Relaxed point defects in Cu2SiSe3 (Cc)

Each is one defect in a periodic cell, named by the atoms that it adds and removes. Nearby atoms may have rearranged, and its site needn't be the most stable one. Unless it was free, the lattice is the bulk crystal's, which may come from another functional.

Cu in place of one Se atom (Cu17Se23Si8, charge -4, atomic moments summing to 0.6 μB), loosely relaxed in r2SCAN:
48
Lattice="-5.4549 -5.8643 6.3352 5.4549 -5.8643 -6.3352 7.8951 -5.8643 6.3396" pbc="T T T"
Se 5.222 -6.978 -5.079
Cu 7.747 -8.721 -3.136
Cu 4.461 -7.108 -2.78
Se 3.326 -4.953 -2.556
Se 3.27 -9.052 -2.057
Se 6.752 -6.783 -2.084
Cu 12.551 -11.081 -0.175
Cu 3.514 -5.107 -0.174
Cu 6.465 -10.712 0.039
Si 6.837 -6.983 0.148
Si 0.083 -6.872 0.134
Cu 0.304 -3.154 0.196
Cu 3.074 -9.364 0.52
Se 2.269 -6.973 0.673
Se 5.762 -4.937 0.812
Se 2.608 -3.167 0.799
Se 5.566 -8.703 0.922
Cu 1.665 -11.426 0.982
Se 8.76 -10.649 0.963
Si 2.523 -10.239 2.666
Cu 5.511 -12.677 3.139
Cu 2.126 -6.818 3.055
Cu 9.024 -14.561 3.205
Cu -0.883 -8.826 3.151
Si 5.657 -4.896 3.182
Si 9.003 -10.67 3.294
Cu 5.72 -8.739 3.312
Si -1.038 -4.949 3.359
Se 4.472 -10.671 3.902
Se 4.442 -6.758 3.873
Se 1.145 -4.845 3.948
Se 4.593 -14.757 3.967
Se 1.313 -8.82 4.047
Se -2.067 -6.929 3.993
Se 7.823 -12.617 4.063
Se 7.961 -8.833 4.138
Cu 4.369 -10.525 6.323
Si 5.004 -6.34 6.32
Cu 4.629 -14.693 6.392
Cu 1.568 -8.767 6.431
Si -2.153 -6.881 6.547
Se 6.937 -14.662 7.086
Se 0.137 -6.93 7.086
Se 3.573 -12.667 7.154
Se 3.864 -8.361 7.166
Se 6.776 -10.795 7.273
Cu 3.537 -12.736 9.546
Se 2.37 -10.748 10.247
